Relaxed structures from a DFT study of an adlayer of SiCl on Ni/Si-terminated NiSi(111)

They can include metastable forms and reference structures, such as a clean host or a free molecule. Learned potentials proposed many of the starting structures, and made any amorphous part.

A slab (ClNi42Si49), relaxed in rev-vdW-DF2 with the first 51 atoms held:
92
Lattice="12.2077 0 0 -3.6401 9.4845 0 0 0 27.5" pbc="T T F"
Si 10.925 0.632 6
Si 5.643 3.794 6
Si 0.36 6.955 6
Ni 10.224 2.833 6.214
Ni 4.942 5.995 6.214
Ni -0.341 9.156 6.214
Si 5.426 0.475 6.349
Si 0.144 3.637 6.349
Si 7.069 6.798 6.349
Si 1.746 1.488 6.425
Si 8.671 4.65 6.425
Si 3.389 7.811 6.425
Ni 3.874 2.291 6.56
Ni -1.409 5.453 6.56
Ni 5.516 8.614 6.56
Si 8.455 1.331 6.774
Si 3.172 4.492 6.774
Si -2.11 7.654 6.774
Ni 6.365 2.25 7.511
Ni 1.083 5.412 7.511
Ni 8.008 8.573 7.511
Ni -0.119 1.743 7.78
Ni 6.806 4.905 7.78
Ni 1.523 8.066 7.78
Si 9.998 2.662 8.517
Si 4.716 5.824 8.517
Si -0.567 8.985 8.517
Ni 2.372 1.702 8.731
Ni 9.297 4.863 8.731
Ni 4.015 8.025 8.731
Si 6.102 0.357 8.942
Si 4.499 2.505 8.866
Si 0.82 3.518 8.942
Si -0.783 5.667 8.866
Si 7.745 6.68 8.942
Si 6.142 8.828 8.866
Ni 8.229 1.16 9.077
Ni 2.947 4.321 9.077
Ni -2.336 7.483 9.077
Si 0.603 0.2 9.291
Si 7.528 3.361 9.291
Si 2.246 6.522 9.291
Ni 10.721 1.119 10.028
Ni 5.438 4.28 10.028
Ni 0.156 7.441 10.028
Ni 4.236 0.612 10.296
Ni -1.046 3.773 10.296
Ni 5.879 6.934 10.296
Si 2.147 1.531 11.033
Si 9.072 4.692 11.033
Si 3.789 7.854 11.033
Ni 6.721 0.563 11.248
Ni 1.456 3.716 11.195
Ni 8.365 6.887 11.229
Si 8.858 1.343 11.417
Si 3.581 4.512 11.422
Si -1.717 7.65 11.403
Si 5.154 2.366 11.496
Si -0.111 5.531 11.474
Si 6.825 8.694 11.48
Ni 0.394 0.031 11.622
Ni 7.294 3.168 11.58
Ni 2.02 6.33 11.573
Si -0.321 2.235 11.798
Si 6.61 5.388 11.786
Si 1.347 8.548 11.784
Ni 9.771 3.134 12.526
Ni 4.496 6.306 12.528
Ni -0.762 9.421 12.475
Ni -1.986 5.756 12.843
Ni 3.279 2.613 12.899
Ni 4.952 8.931 12.858
Si 1.225 3.582 13.502
Si 8.197 6.565 13.621
Si 6.555 0.255 13.651
Ni 5.724 2.478 13.712
Ni 0.424 5.698 13.735
Ni 7.354 8.815 13.728
Si 7.872 3.147 13.931
Si 2.588 6.336 13.941
Si 9.541 1.235 14.039
Ni -0.444 1.832 13.994
Si 4.266 4.433 14.04
Ni 6.465 4.991 13.975
Si -1.04 7.54 14.013
Ni 1.152 8.175 13.971
Si -2.705 9.287 14.044
Si 5.837 7.193 14.234
Si 4.16 0.876 14.298
Si -1.134 4.053 14.271
Si 1.999 1.749 14.891
Cl 1.947 2.617 16.8

A slab (ClNi42Si49), relaxed in rev-vdW-DF2 with the first 51 atoms held:
92
Lattice="12.2077 0 0 -3.6401 9.4845 0 0 0 27.5" pbc="T T F"
Si 10.925 0.632 6
Si 5.643 3.794 6
Si 0.36 6.955 6
Ni 10.224 2.833 6.214
Ni 4.942 5.995 6.214
Ni -0.341 9.156 6.214
Si 5.426 0.475 6.349
Si 0.144 3.637 6.349
Si 7.069 6.798 6.349
Si 1.746 1.488 6.425
Si 8.671 4.65 6.425
Si 3.389 7.811 6.425
Ni 3.874 2.291 6.56
Ni -1.409 5.453 6.56
Ni 5.516 8.614 6.56
Si 8.455 1.331 6.774
Si 3.172 4.492 6.774
Si -2.11 7.654 6.774
Ni 6.365 2.25 7.511
Ni 1.083 5.412 7.511
Ni 8.008 8.573 7.511
Ni -0.119 1.743 7.78
Ni 6.806 4.905 7.78
Ni 1.523 8.066 7.78
Si 9.998 2.662 8.517
Si 4.716 5.824 8.517
Si -0.567 8.985 8.517
Ni 2.372 1.702 8.731
Ni 9.297 4.863 8.731
Ni 4.015 8.025 8.731
Si 6.102 0.357 8.942
Si 4.499 2.505 8.866
Si 0.82 3.518 8.942
Si -0.783 5.667 8.866
Si 7.745 6.68 8.942
Si 6.142 8.828 8.866
Ni 8.229 1.16 9.077
Ni 2.947 4.321 9.077
Ni -2.336 7.483 9.077
Si 0.603 0.2 9.291
Si 7.528 3.361 9.291
Si 2.246 6.522 9.291
Ni 10.721 1.119 10.028
Ni 5.438 4.28 10.028
Ni 0.156 7.441 10.028
Ni 4.236 0.612 10.296
Ni -1.046 3.773 10.296
Ni 5.879 6.934 10.296
Si 2.147 1.531 11.033
Si 9.072 4.692 11.033
Si 3.789 7.854 11.033
Ni 6.735 0.564 11.205
Ni 1.438 3.7 11.233
Ni 8.357 6.888 11.305
Si 8.869 1.335 11.421
Si 3.578 4.49 11.414
Si -0.079 5.533 11.435
Si -1.706 7.671 11.433
Si 5.167 2.358 11.502
Si 6.828 8.693 11.497
Ni 0.394 0.015 11.586
Ni 7.303 3.163 11.577
Ni 2.044 6.326 11.575
Si -0.352 2.223 11.798
Si 6.581 5.368 11.78
Si 1.359 8.558 11.784
Ni 4.491 6.296 12.525
Ni -0.766 9.461 12.548
Ni 9.734 3.137 12.559
Ni -1.954 5.726 12.766
Ni 3.273 2.605 12.867
Ni 4.96 8.925 12.875
Si 6.57 0.317 13.608
Si 1.252 3.462 13.627
Ni 5.681 2.519 13.741
Ni 0.476 5.684 13.674
Si 8.184 6.403 13.664
Si 1.055 0.569 13.83
Ni 7.482 8.836 13.751
Si 2.612 6.36 13.949
Si 9.457 1.234 14.04
Ni -0.62 1.991 14.005
Si 7.812 3.189 13.957
Si 4.184 4.403 14.041
Ni 6.383 5.005 13.984
Si -0.918 7.501 13.992
Ni 1.222 8.191 13.98
Si -1.115 4.167 14.246
Si 5.832 7.227 14.214
Si 4.189 0.88 14.308
Si -2.951 8.014 15.08
Cl 9.076 7.873 17.135

A slab (ClNi42Si49), relaxed in rev-vdW-DF2 with the first 51 atoms held:
92
Lattice="12.2077 0 0 -3.6401 9.4845 0 0 0 27.5" pbc="T T F"
Si 10.925 0.632 6
Si 5.643 3.794 6
Si 0.36 6.955 6
Ni 10.224 2.833 6.214
Ni 4.942 5.995 6.214
Ni -0.341 9.156 6.214
Si 5.426 0.475 6.349
Si 0.144 3.637 6.349
Si 7.069 6.798 6.349
Si 1.746 1.488 6.425
Si 8.671 4.65 6.425
Si 3.389 7.811 6.425
Ni 3.874 2.291 6.56
Ni -1.409 5.453 6.56
Ni 5.516 8.614 6.56
Si 8.455 1.331 6.774
Si 3.172 4.492 6.774
Si -2.11 7.654 6.774
Ni 6.365 2.25 7.511
Ni 1.083 5.412 7.511
Ni 8.008 8.573 7.511
Ni -0.119 1.743 7.78
Ni 6.806 4.905 7.78
Ni 1.523 8.066 7.78
Si 9.998 2.662 8.517
Si 4.716 5.824 8.517
Si -0.567 8.985 8.517
Ni 2.372 1.702 8.731
Ni 9.297 4.863 8.731
Ni 4.015 8.025 8.731
Si 6.102 0.357 8.942
Si 4.499 2.505 8.866
Si 0.82 3.518 8.942
Si -0.783 5.667 8.866
Si 7.745 6.68 8.942
Si 6.142 8.828 8.866
Ni 8.229 1.16 9.077
Ni 2.947 4.321 9.077
Ni -2.336 7.483 9.077
Si 0.603 0.2 9.291
Si 7.528 3.361 9.291
Si 2.246 6.522 9.291
Ni 10.721 1.119 10.028
Ni 5.438 4.28 10.028
Ni 0.156 7.441 10.028
Ni 4.236 0.612 10.296
Ni -1.046 3.773 10.296
Ni 5.879 6.934 10.296
Si 2.147 1.531 11.033
Si 9.072 4.692 11.033
Si 3.789 7.854 11.033
Ni 8.359 6.883 11.229
Ni 6.72 0.565 11.252
Ni 1.44 3.72 11.251
Si 8.864 1.343 11.417
Si 3.589 4.513 11.416
Si -0.111 5.527 11.436
Si -1.728 7.653 11.393
Si 5.179 2.381 11.47
Si 6.821 8.691 11.5
Ni 0.391 0.013 11.588
Ni 7.306 3.167 11.589
Ni 2.042 6.32 11.556
Si -0.341 2.226 11.791
Si 6.617 5.391 11.797
Si 1.349 8.544 11.787
Ni 4.509 6.313 12.542
Ni -0.795 9.415 12.499
Ni 9.753 3.138 12.559
Ni 3.293 2.617 12.823
Ni -1.988 5.744 12.858
Ni 4.948 8.937 12.872
Si 1.273 3.364 13.639
Ni 0.518 5.611 13.626
Si 8.232 6.629 13.643
Si 6.561 0.311 13.663
Ni 5.706 2.519 13.732
Ni 7.44 8.864 13.729
Si 2.622 6.34 13.931
Si -0.948 7.415 13.92
Si 0.989 0.282 13.989
Si 9.477 1.234 14.048
Ni -0.566 1.908 13.986
Si 7.843 3.207 13.952
Si 4.238 4.404 14.015
Ni 6.44 5.036 13.989
Ni 1.195 8.166 13.99
Si 4.144 0.941 14.207
Si -1.074 4.098 14.242
Si 5.888 7.25 14.229
Si -0.928 9.122 15.55
Cl -1.063 8.856 17.609

A slab (Cl4Ni42Si52), relaxed in rev-vdW-DF2 with the first 51 atoms held:
98
Lattice="12.2077 0 0 -3.6401 9.4845 0 0 0 27.5" pbc="T T F"
Si 10.925 0.632 6
Si 5.643 3.794 6
Si 0.36 6.955 6
Ni 10.224 2.833 6.214
Ni 4.942 5.995 6.214
Ni -0.341 9.156 6.214
Si 5.426 0.475 6.349
Si 0.144 3.637 6.349
Si 7.069 6.798 6.349
Si 1.746 1.488 6.425
Si 8.671 4.65 6.425
Si 3.389 7.811 6.425
Ni 3.874 2.291 6.56
Ni -1.409 5.453 6.56
Ni 5.516 8.614 6.56
Si 8.455 1.331 6.774
Si 3.172 4.492 6.774
Si -2.11 7.654 6.774
Ni 6.365 2.25 7.511
Ni 1.083 5.412 7.511
Ni 8.008 8.573 7.511
Ni -0.119 1.743 7.78
Ni 6.806 4.905 7.78
Ni 1.523 8.066 7.78
Si 9.998 2.662 8.517
Si 4.716 5.824 8.517
Si -0.567 8.985 8.517
Ni 2.372 1.702 8.731
Ni 9.297 4.863 8.731
Ni 4.015 8.025 8.731
Si 6.102 0.357 8.942
Si 4.499 2.505 8.866
Si 0.82 3.518 8.942
Si -0.783 5.667 8.866
Si 7.745 6.68 8.942
Si 6.142 8.828 8.866
Ni 8.229 1.16 9.077
Ni 2.947 4.321 9.077
Ni -2.336 7.483 9.077
Si 0.603 0.2 9.291
Si 7.528 3.361 9.291
Si 2.246 6.522 9.291
Ni 10.721 1.119 10.028
Ni 5.438 4.28 10.028
Ni 0.156 7.441 10.028
Ni 4.236 0.612 10.296
Ni -1.046 3.773 10.296
Ni 5.879 6.934 10.296
Si 2.147 1.531 11.033
Si 9.072 4.692 11.033
Si 3.789 7.854 11.033
Ni 1.438 3.732 11.217
Ni 8.372 6.881 11.225
Ni 6.699 0.574 11.385
Si 8.867 1.347 11.43
Si 5.156 2.366 11.449
Si 3.559 4.496 11.412
Si -1.711 7.669 11.405
Si 6.856 8.716 11.413
Si -0.117 5.541 11.493
Ni 0.394 0.043 11.638
Ni 7.313 3.17 11.561
Ni 2.026 6.338 11.593
Si -0.29 2.248 11.795
Si 6.609 5.393 11.799
Si 1.288 8.53 11.769
Ni 9.812 3.133 12.537
Ni 4.478 6.261 12.515
Ni -0.773 9.444 12.49
Ni 4.995 8.906 12.735
Ni 3.315 2.56 12.93
Ni -1.98 5.773 12.879
Si 1.26 3.608 13.529
Si 8.142 6.772 13.525
Ni 5.87 2.322 13.655
Ni 7.356 8.882 13.739
Si 2.938 9.386 13.72
Si 7.891 3.362 13.826
Ni 0.474 5.71 13.763
Si 4.444 4.22 13.912
Ni -0.403 1.901 14.02
Ni 6.449 5.179 14.04
Si 2.628 6.524 14.031
Si -1.043 7.562 14.033
Ni 1.082 8.172 13.974
Si 9.641 1.226 14.055
Si -2.691 9.304 14.058
Si 5.706 7.38 14.262
Si 4.133 0.853 14.354
Si -1.133 4.095 14.374
Si 1.991 1.763 14.931
Si 8.996 5.054 15.018
Si 7.535 1.426 15.183
Si 4.398 5.912 15.573
Cl 1.911 2.665 16.82
Cl 8.761 5.938 16.899
Cl 7.338 1.672 17.223
Cl 4.383 5.65 17.627

A slab (Cl4Ni42Si52), relaxed in rev-vdW-DF2 with the first 51 atoms held:
98
Lattice="12.2077 0 0 -3.6401 9.4845 0 0 0 27.5" pbc="T T F"
Si 10.925 0.632 6
Si 5.643 3.794 6
Si 0.36 6.955 6
Ni 10.224 2.833 6.214
Ni 4.942 5.995 6.214
Ni -0.341 9.156 6.214
Si 5.426 0.475 6.349
Si 0.144 3.637 6.349
Si 7.069 6.798 6.349
Si 1.746 1.488 6.425
Si 8.671 4.65 6.425
Si 3.389 7.811 6.425
Ni 3.874 2.291 6.56
Ni -1.409 5.453 6.56
Ni 5.516 8.614 6.56
Si 8.455 1.331 6.774
Si 3.172 4.492 6.774
Si -2.11 7.654 6.774
Ni 6.365 2.25 7.511
Ni 1.083 5.412 7.511
Ni 8.008 8.573 7.511
Ni -0.119 1.743 7.78
Ni 6.806 4.905 7.78
Ni 1.523 8.066 7.78
Si 9.998 2.662 8.517
Si 4.716 5.824 8.517
Si -0.567 8.985 8.517
Ni 2.372 1.702 8.731
Ni 9.297 4.863 8.731
Ni 4.015 8.025 8.731
Si 6.102 0.357 8.942
Si 4.499 2.505 8.866
Si 0.82 3.518 8.942
Si -0.783 5.667 8.866
Si 7.745 6.68 8.942
Si 6.142 8.828 8.866
Ni 8.229 1.16 9.077
Ni 2.947 4.321 9.077
Ni -2.336 7.483 9.077
Si 0.603 0.2 9.291
Si 7.528 3.361 9.291
Si 2.246 6.522 9.291
Ni 10.721 1.119 10.028
Ni 5.438 4.28 10.028
Ni 0.156 7.441 10.028
Ni 4.236 0.612 10.296
Ni -1.046 3.773 10.296
Ni 5.879 6.934 10.296
Si 2.147 1.531 11.033
Si 9.072 4.692 11.033
Si 3.789 7.854 11.033
Ni 6.712 0.572 11.181
Ni 1.446 3.735 11.213
Ni 8.366 6.885 11.233
Si 8.847 1.367 11.392
Si 3.582 4.48 11.448
Si -1.72 7.674 11.418
Si 6.823 8.711 11.446
Si 5.162 2.358 11.541
Si -0.125 5.543 11.48
Ni 0.377 0.046 11.632
Ni 7.287 3.184 11.593
Ni 2.025 6.352 11.612
Si -0.295 2.248 11.791
Si 6.599 5.396 11.814
Si 1.28 8.528 11.785
Ni 9.778 3.116 12.543
Ni 4.504 6.285 12.501
Ni -0.773 9.453 12.483
Ni 4.946 8.961 12.739
Ni -1.989 5.775 12.891
Ni 3.337 2.575 12.973
Si 6.478 0.208 13.428
Si 1.227 3.565 13.508
Si 8.078 6.728 13.529
Ni 0.443 5.686 13.738
Ni 7.319 8.838 13.75
Ni 5.825 2.39 13.895
Si 7.877 3.328 13.868
Ni -0.441 1.864 14.002
Si 2.635 6.204 14.008
Si -0.964 7.586 14.013
Si -2.708 9.269 14.047
Si 9.586 1.19 14.064
Si 4.291 4.402 14.081
Ni 6.401 5.151 14.052
Ni 1.247 8.142 14.056
Si 5.531 7.372 14.342
Si 4.102 0.819 14.392
Si -1.149 4.067 14.356
Si 1.954 1.747 14.923
Si 9.005 5.054 15.018
Si 7.568 1.239 15.386
Si 3.458 8.216 15.404
Cl 1.885 2.646 16.81
Cl 8.846 5.97 16.884
Cl 7.389 2.137 17.263
Cl 2.807 7.818 17.361

A slab (Cl4Ni42Si52), relaxed in rev-vdW-DF2 with the first 51 atoms held:
98
Lattice="12.2077 0 0 -3.6401 9.4845 0 0 0 27.5" pbc="T T F"
Si 10.925 0.632 6
Si 5.643 3.794 6
Si 0.36 6.955 6
Ni 10.224 2.833 6.214
Ni 4.942 5.995 6.214
Ni -0.341 9.156 6.214
Si 5.426 0.475 6.349
Si 0.144 3.637 6.349
Si 7.069 6.798 6.349
Si 1.746 1.488 6.425
Si 8.671 4.65 6.425
Si 3.389 7.811 6.425
Ni 3.874 2.291 6.56
Ni -1.409 5.453 6.56
Ni 5.516 8.614 6.56
Si 8.455 1.331 6.774
Si 3.172 4.492 6.774
Si -2.11 7.654 6.774
Ni 6.365 2.25 7.511
Ni 1.083 5.412 7.511
Ni 8.008 8.573 7.511
Ni -0.119 1.743 7.78
Ni 6.806 4.905 7.78
Ni 1.523 8.066 7.78
Si 9.998 2.662 8.517
Si 4.716 5.824 8.517
Si -0.567 8.985 8.517
Ni 2.372 1.702 8.731
Ni 9.297 4.863 8.731
Ni 4.015 8.025 8.731
Si 6.102 0.357 8.942
Si 4.499 2.505 8.866
Si 0.82 3.518 8.942
Si -0.783 5.667 8.866
Si 7.745 6.68 8.942
Si 6.142 8.828 8.866
Ni 8.229 1.16 9.077
Ni 2.947 4.321 9.077
Ni -2.336 7.483 9.077
Si 0.603 0.2 9.291
Si 7.528 3.361 9.291
Si 2.246 6.522 9.291
Ni 10.721 1.119 10.028
Ni 5.438 4.28 10.028
Ni 0.156 7.441 10.028
Ni 4.236 0.612 10.296
Ni -1.046 3.773 10.296
Ni 5.879 6.934 10.296
Si 2.147 1.531 11.033
Si 9.072 4.692 11.033
Si 3.789 7.854 11.033
Ni 6.732 0.566 11.222
Ni 1.447 3.737 11.209
Ni 8.377 6.89 11.201
Si 8.845 1.368 11.378
Si 3.575 4.508 11.414
Si -1.71 7.659 11.424
Si 5.165 2.379 11.483
Si -0.121 5.558 11.471
Si 6.801 8.7 11.465
Ni 0.382 0.031 11.619
Ni 7.298 3.201 11.602
Ni 2.026 6.366 11.635
Si -0.307 2.239 11.801
Si 6.619 5.399 11.783
Si 1.323 8.558 11.789
Ni 4.533 6.285 12.475
Ni -0.769 9.446 12.483
Ni 9.776 3.124 12.559
Ni 3.317 2.58 12.893
Ni 4.946 8.906 12.91
Ni -1.979 5.755 12.964
Si 6.495 0.378 13.505
Si 1.294 3.562 13.489
Si 8.14 6.721 13.473
Ni 0.491 5.696 13.748
Ni 7.37 8.815 13.726
Ni 5.697 2.489 13.773
Si 7.847 2.95 13.949
Si 9.589 1.177 13.99
Ni -0.428 1.845 14.044
Si 4.342 4.406 14.018
Ni 6.538 4.999 14.005
Ni 1.237 8.168 14.005
Si -2.666 9.283 14.045
Si 2.663 6.119 14.052
Si -0.948 7.585 14.053
Si 4.114 0.848 14.346
Si -0.993 4.106 14.251
Si 5.783 7.178 14.349
Si 1.99 1.767 14.937
Si 8.893 4.89 14.867
Si 3.646 8.085 14.933
Si 10.082 2.695 15.781
Cl 8.925 5.869 16.728
Cl 1.958 2.71 16.809
Cl 3.612 9.015 16.813
Cl 10.47 2.47 17.794

A slab (Cl4Ni42Si52), relaxed in rev-vdW-DF2 with the first 51 atoms held:
98
Lattice="12.2077 0 0 -3.6401 9.4845 0 0 0 27.5" pbc="T T F"
Si 10.925 0.632 6
Si 5.643 3.794 6
Si 0.36 6.955 6
Ni 10.224 2.833 6.214
Ni 4.942 5.995 6.214
Ni -0.341 9.156 6.214
Si 5.426 0.475 6.349
Si 0.144 3.637 6.349
Si 7.069 6.798 6.349
Si 1.746 1.488 6.425
Si 8.671 4.65 6.425
Si 3.389 7.811 6.425
Ni 3.874 2.291 6.56
Ni -1.409 5.453 6.56
Ni 5.516 8.614 6.56
Si 8.455 1.331 6.774
Si 3.172 4.492 6.774
Si -2.11 7.654 6.774
Ni 6.365 2.25 7.511
Ni 1.083 5.412 7.511
Ni 8.008 8.573 7.511
Ni -0.119 1.743 7.78
Ni 6.806 4.905 7.78
Ni 1.523 8.066 7.78
Si 9.998 2.662 8.517
Si 4.716 5.824 8.517
Si -0.567 8.985 8.517
Ni 2.372 1.702 8.731
Ni 9.297 4.863 8.731
Ni 4.015 8.025 8.731
Si 6.102 0.357 8.942
Si 4.499 2.505 8.866
Si 0.82 3.518 8.942
Si -0.783 5.667 8.866
Si 7.745 6.68 8.942
Si 6.142 8.828 8.866
Ni 8.229 1.16 9.077
Ni 2.947 4.321 9.077
Ni -2.336 7.483 9.077
Si 0.603 0.2 9.291
Si 7.528 3.361 9.291
Si 2.246 6.522 9.291
Ni 10.721 1.119 10.028
Ni 5.438 4.28 10.028
Ni 0.156 7.441 10.028
Ni 4.236 0.612 10.296
Ni -1.046 3.773 10.296
Ni 5.879 6.934 10.296
Si 2.147 1.531 11.033
Si 9.072 4.692 11.033
Si 3.789 7.854 11.033
Ni 6.721 0.578 11.244
Ni 1.457 3.716 11.208
Ni 8.342 6.897 11.298
Si 3.572 4.491 11.401
Si -0.096 5.535 11.447
Si -1.718 7.658 11.425
Si 8.844 1.333 11.455
Si 5.191 2.381 11.501
Si 6.794 8.701 11.491
Ni 0.368 0.017 11.58
Ni 7.329 3.192 11.62
Ni 2.021 6.358 11.627
Si -0.288 2.229 11.78
Si 6.581 5.358 11.763
Si 1.337 8.557 11.783
Ni 9.857 3.097 12.438
Ni 4.512 6.267 12.46
Ni -0.785 9.431 12.53
Ni -1.961 5.726 12.79
Ni 3.321 2.588 12.873
Ni 4.962 8.891 12.921
Si 6.49 0.361 13.532
Si 1.192 3.577 13.489
Si 8.11 6.55 13.62
Ni 0.421 5.684 13.742
Ni 5.709 2.471 13.841
Ni 7.42 8.8 13.783
Si 0.968 0.22 13.856
Si 9.552 1.271 14.017
Ni -0.507 1.983 14.006
Si 8.724 4.269 14.029
Si 4.306 4.384 14.005
Ni 6.473 4.96 13.972
Si 2.601 6.081 14.016
Ni 1.214 8.175 14.008
Si -0.942 7.503 14.083
Si 5.728 7.148 14.321
Si 4.08 0.868 14.367
Si -1.127 4.145 14.529
Si 3.597 8.015 14.934
Si 2.069 1.933 15.017
Si 7.623 2.457 15.033
Si -2.994 7.813 15.246
Cl 1.903 2.843 16.886
Cl 3.44 8.667 16.907
Cl 7.516 2.604 17.1
Cl 8.957 8.05 17.277

A slab (Cl6Ni42Si54), relaxed in rev-vdW-DF2 with the first 51 atoms held:
102
Lattice="12.2077 0 0 -3.6401 9.4845 0 0 0 27.5" pbc="T T F"
Si 10.925 0.632 6
Si 5.643 3.794 6
Si 0.36 6.955 6
Ni 10.224 2.833 6.214
Ni 4.942 5.995 6.214
Ni -0.341 9.156 6.214
Si 5.426 0.475 6.349
Si 0.144 3.637 6.349
Si 7.069 6.798 6.349
Si 1.746 1.488 6.425
Si 8.671 4.65 6.425
Si 3.389 7.811 6.425
Ni 3.874 2.291 6.56
Ni -1.409 5.453 6.56
Ni 5.516 8.614 6.56
Si 8.455 1.331 6.774
Si 3.172 4.492 6.774
Si -2.11 7.654 6.774
Ni 6.365 2.25 7.511
Ni 1.083 5.412 7.511
Ni 8.008 8.573 7.511
Ni -0.119 1.743 7.78
Ni 6.806 4.905 7.78
Ni 1.523 8.066 7.78
Si 9.998 2.662 8.517
Si 4.716 5.824 8.517
Si -0.567 8.985 8.517
Ni 2.372 1.702 8.731
Ni 9.297 4.863 8.731
Ni 4.015 8.025 8.731
Si 6.102 0.357 8.942
Si 4.499 2.505 8.866
Si 0.82 3.518 8.942
Si -0.783 5.667 8.866
Si 7.745 6.68 8.942
Si 6.142 8.828 8.866
Ni 8.229 1.16 9.077
Ni 2.947 4.321 9.077
Ni -2.336 7.483 9.077
Si 0.603 0.2 9.291
Si 7.528 3.361 9.291
Si 2.246 6.522 9.291
Ni 10.721 1.119 10.028
Ni 5.438 4.28 10.028
Ni 0.156 7.441 10.028
Ni 4.236 0.612 10.296
Ni -1.046 3.773 10.296
Ni 5.879 6.934 10.296
Si 2.147 1.531 11.033
Si 9.072 4.692 11.033
Si 3.789 7.854 11.033
Ni 1.473 3.724 11.203
Ni 6.71 0.557 11.341
Ni 8.292 6.888 11.313
Si 5.207 2.383 11.414
Si 3.605 4.482 11.43
Si -1.737 7.679 11.426
Si 6.789 8.72 11.448
Si 8.893 1.363 11.457
Si -0.125 5.54 11.466
Ni 0.376 0.012 11.582
Ni 7.344 3.163 11.582
Ni 2.017 6.284 11.613
Si 1.242 8.502 11.744
Si -0.266 2.272 11.818
Si 6.522 5.364 11.845
Ni 4.441 6.311 12.49
Ni 9.86 3.157 12.567
Ni -0.885 9.449 12.637
Ni -2.039 5.774 12.725
Ni 3.401 2.547 12.814
Ni 4.977 8.998 12.912
Ni 5.938 2.218 13.626
Si 1.708 3.835 13.565
Si 2.765 9.384 13.58
Si 8.124 6.481 13.686
Ni 7.456 8.68 13.706
Si 0.726 0.695 13.806
Ni 0.315 5.592 13.839
Si 7.937 3.306 13.85
Ni 1.002 8.074 13.944
Si 10.114 1.285 13.986
Si 2.548 6.427 14.014
Ni -0.293 2.842 14.128
Ni 6.269 4.979 14.103
Si -1.128 7.451 14.076
Si 5.695 7.273 14.213
Si 4.103 0.826 14.311
Si 4.352 3.641 14.638
Si 10.465 4.483 14.569
Si 7.909 1.122 14.877
Si -3.07 8.218 15.187
Si 8.355 4.945 15.527
Si 4.337 5.893 15.504
Si 0.948 2.128 15.824
Si 3.303 2.121 16.111
Cl 7.729 0.694 16.894
Cl 8.927 8.049 17.235
Cl 7.761 4.58 17.477
Cl 4.171 5.846 17.58
Cl -0.008 1.971 17.658
Cl 3.84 1.755 18.074

A slab (Cl6Ni42Si54), relaxed in rev-vdW-DF2 with the first 51 atoms held:
102
Lattice="12.2077 0 0 -3.6401 9.4845 0 0 0 27.5" pbc="T T F"
Si 10.925 0.632 6
Si 5.643 3.794 6
Si 0.36 6.955 6
Ni 10.224 2.833 6.214
Ni 4.942 5.995 6.214
Ni -0.341 9.156 6.214
Si 5.426 0.475 6.349
Si 0.144 3.637 6.349
Si 7.069 6.798 6.349
Si 1.746 1.488 6.425
Si 8.671 4.65 6.425
Si 3.389 7.811 6.425
Ni 3.874 2.291 6.56
Ni -1.409 5.453 6.56
Ni 5.516 8.614 6.56
Si 8.455 1.331 6.774
Si 3.172 4.492 6.774
Si -2.11 7.654 6.774
Ni 6.365 2.25 7.511
Ni 1.083 5.412 7.511
Ni 8.008 8.573 7.511
Ni -0.119 1.743 7.78
Ni 6.806 4.905 7.78
Ni 1.523 8.066 7.78
Si 9.998 2.662 8.517
Si 4.716 5.824 8.517
Si -0.567 8.985 8.517
Ni 2.372 1.702 8.731
Ni 9.297 4.863 8.731
Ni 4.015 8.025 8.731
Si 6.102 0.357 8.942
Si 4.499 2.505 8.866
Si 0.82 3.518 8.942
Si -0.783 5.667 8.866
Si 7.745 6.68 8.942
Si 6.142 8.828 8.866
Ni 8.229 1.16 9.077
Ni 2.947 4.321 9.077
Ni -2.336 7.483 9.077
Si 0.603 0.2 9.291
Si 7.528 3.361 9.291
Si 2.246 6.522 9.291
Ni 10.721 1.119 10.028
Ni 5.438 4.28 10.028
Ni 0.156 7.441 10.028
Ni 4.236 0.612 10.296
Ni -1.046 3.773 10.296
Ni 5.879 6.934 10.296
Si 2.147 1.531 11.033
Si 9.072 4.692 11.033
Si 3.789 7.854 11.033
Ni 6.725 0.559 11.233
Ni 8.371 6.897 11.211
Ni 1.413 3.741 11.322
Si 8.852 1.365 11.401
Si 5.207 2.395 11.393
Si 3.574 4.523 11.41
Si -1.706 7.689 11.401
Si -0.129 5.54 11.456
Si 6.795 8.709 11.474
Ni 0.379 0.021 11.601
Ni 7.318 3.211 11.627
Ni 2.016 6.33 11.554
Si -0.361 2.202 11.802
Si 6.628 5.413 11.796
Si 1.312 8.553 11.843
Ni 9.795 3.145 12.512
Ni 4.51 6.303 12.533
Ni -0.814 9.439 12.64
Ni 3.332 2.598 12.692
Ni -1.973 5.75 12.888
Ni 4.913 8.951 12.87
Si 6.455 0.462 13.532
Si 8.144 6.761 13.514
Si 1.254 3.156 13.63
Ni 5.713 2.587 13.683
Ni 0.554 5.506 13.691
Ni 7.318 8.855 13.727
Si 2.583 6.577 13.799
Si 9.496 1.274 13.979
Si 4.34 4.386 14.02
Ni 6.49 5.084 14.028
Si -0.966 7.449 14.008
Si -2.716 9.368 13.976
Ni -0.585 1.926 14.095
Si 7.858 3.023 14.055
Ni 1.15 8.383 14.155
Si 4.031 1.163 14.337
Si -1.204 4.102 14.377
Si 5.697 7.26 14.385
Si 8.875 4.974 14.977
Si 2.263 4.616 15.146
Si 3.64 8.275 15.068
Si 0.562 1.281 15.9
Si -0.248 8.281 16.055
Si 2.851 1.059 16.375
Cl 8.713 5.894 16.85
Cl 3.563 9.19 16.947
Cl 2.219 4.731 17.2
Cl 11.725 0.401 17.48
Cl -0.012 7.145 17.756
Cl 3.728 1.713 18.135
